Relaxed point defects in Fe3GaSn2 (P6/mmm)

Each is one defect in a periodic cell, named by the atoms that it adds and removes. Nearby atoms may have rearranged, and its site needn't be the most stable one. Unless it was free, the lattice is the bulk crystal's, which may come from another functional.

One Fe vacancy (Fe23Ga8Sn16, net moment 2.1 μB), relaxed in r2SCAN:
47
Lattice="5.1317 8.8883 0 5.1317 -8.8883 0 5.1317 0 -9.0224" pbc="T T T"
Sn 10.273 -5.938 -6.762
Sn 10.254 -2.95 -6.762
Sn 12.829 -1.481 -6.759
Sn 7.698 -1.448 -6.83
Sn 7.698 1.448 -6.83
Sn 12.829 1.481 -6.759
Sn 10.254 2.95 -6.762
Sn 10.273 5.938 -6.762
Fe 6.42 -6.667 -4.504
Fe 8.975 -6.667 -4.504
Fe 5.132 -4.444 -4.511
Ga 7.698 -4.444 -4.511
Fe 6.42 -2.221 -4.518
Fe 8.975 -2.221 -4.518
Fe 2.566 0 -4.484
Ga 5.132 0 -4.511
Fe 7.698 0 -4.538
Ga 10.263 0 -4.511
Fe 6.42 2.221 -4.518
Fe 8.975 2.221 -4.518
Fe 5.132 4.444 -4.511
Ga 7.698 4.444 -4.511
Fe 6.42 6.667 -4.504
Fe 8.975 6.667 -4.504
Sn 5.141 -5.938 -2.26
Sn 5.122 -2.95 -2.26
Sn 7.698 -1.481 -2.264
Sn 7.698 1.481 -2.264
Sn 5.122 2.95 -2.26
Sn 5.141 5.938 -2.26
Sn 2.566 -1.448 -2.192
Sn 2.566 1.448 -2.192
Fe 6.402 -6.613 0
Fe 5.132 -4.444 0
Ga 7.698 -4.405 0
Fe 3.861 -2.276 0
Fe 6.409 -2.197 0
Fe 8.986 -2.197 0
Ga 0.048 0 0
Ga 5.084 0 0
Fe 7.698 0 0
Fe 6.409 2.197 0
Fe 8.986 2.197 0
Fe 3.861 2.276 0
Fe 5.132 4.444 0
Ga 7.698 4.405 0
Fe 6.402 6.613 0

One Ga vacancy (Fe24Ga7Sn16, net moment 1.8 μB), relaxed in r2SCAN:
47
Lattice="5.1317 8.8883 0 5.1317 -8.8883 0 5.1317 0 -9.0224" pbc="T T T"
Sn 10.263 -5.95 -6.767
Sn 10.263 -2.963 -6.764
Sn 7.676 -1.47 -6.77
Sn 12.851 -1.47 -6.77
Sn 7.676 1.47 -6.77
Sn 12.851 1.47 -6.77
Sn 10.263 2.963 -6.764
Sn 10.263 5.95 -6.767
Fe 5.132 -4.444 -4.511
Ga 7.698 -4.444 -4.511
Fe 3.848 -2.222 -4.501
Fe 6.416 -2.222 -4.501
Fe 8.979 -2.222 -4.521
Fe 11.547 -2.222 -4.521
Fe 2.566 0 -4.511
Ga 5.132 0 -4.506
Fe 7.698 0 -4.511
Ga 10.263 0 -4.516
Fe 3.848 2.222 -4.501
Fe 6.416 2.222 -4.501
Fe 8.979 2.222 -4.521
Fe 11.547 2.222 -4.521
Fe 5.132 4.444 -4.511
Ga 7.698 4.444 -4.511
Sn 5.132 -5.95 -2.255
Sn 5.132 -2.963 -2.259
Sn 2.544 -1.47 -2.253
Sn 7.719 -1.47 -2.253
Sn 2.544 1.47 -2.253
Sn 7.719 1.47 -2.253
Sn 5.132 2.963 -2.259
Sn 5.132 5.95 -2.255
Fe 3.845 -6.659 0
Ga 2.566 -4.444 0
Fe 5.132 -4.43 0
Fe 1.287 -2.23 0
Fe 3.861 -2.229 0
Fe 6.403 -2.229 0
Fe 2.573 0 0
Ga 5.132 0 0
Fe 7.69 0 0
Fe 1.287 2.23 0
Fe 3.861 2.229 0
Fe 6.403 2.229 0
Ga 2.566 4.444 0
Fe 5.132 4.43 0
Fe 3.845 6.659 0

One Sn vacancy (Fe24Ga8Sn15), relaxed in r2SCAN:
47
Lattice="5.1317 8.8883 0 5.1317 -8.8883 0 5.1317 0 -9.0224" pbc="T T T"
Ga 7.71 -4.452 -8.984
Fe 6.42 -2.219 -9.001
Fe 8.988 -2.234 -9.009
Fe 11.538 -2.234 -9.009
Ga 5.132 0.017 -8.975
Fe 7.692 0.014 -9.001
Ga 10.263 0.002 -8.964
Fe 12.835 0.014 -9.001
Fe 8.96 2.221 -8.99
Fe 11.566 2.221 -8.99
Ga 7.685 4.437 -8.984
Fe 10.263 4.442 -8.99
Fe 8.975 6.669 -9.001
Sn 8.03 -7.227 -6.767
Sn 10.263 -3.377 -6.767
Sn 7.796 -1.438 -6.767
Sn 12.731 -1.438 -6.767
Sn 7.365 1.662 -6.767
Sn 10.263 2.867 -6.767
Sn 10.263 5.934 -6.767
Ga 5.132 0.017 -4.558
Ga 10.263 0.003 -4.57
Fe 7.703 -8.874 -4.533
Fe 6.435 -6.668 -4.544
Ga 7.71 -4.451 -4.549
Fe 6.42 -2.219 -4.533
Fe 8.988 -2.234 -4.525
Fe 11.538 -2.234 -4.525
Fe 7.692 0.014 -4.533
Fe 3.867 2.234 -4.451
Fe 6.397 2.234 -4.451
Fe 8.96 2.221 -4.544
Ga 7.685 4.437 -4.549
Fe 10.263 4.442 -4.544
Fe 8.975 6.67 -4.533
Fe 5.132 4.429 -4.437
Sn 5.132 -5.924 -2.298
Sn 5.132 -2.947 -2.279
Sn 2.566 -1.481 -2.256
Sn 7.697 -1.481 -2.256
Sn 2.566 1.466 -2.256
Sn 7.697 1.466 -2.256
Sn 5.132 2.965 -2.214
Sn 5.132 5.941 -2.232
Fe 6.397 -6.654 -0.061
Fe 5.132 -4.46 -0.075
Fe 8.998 2.234 -0.061
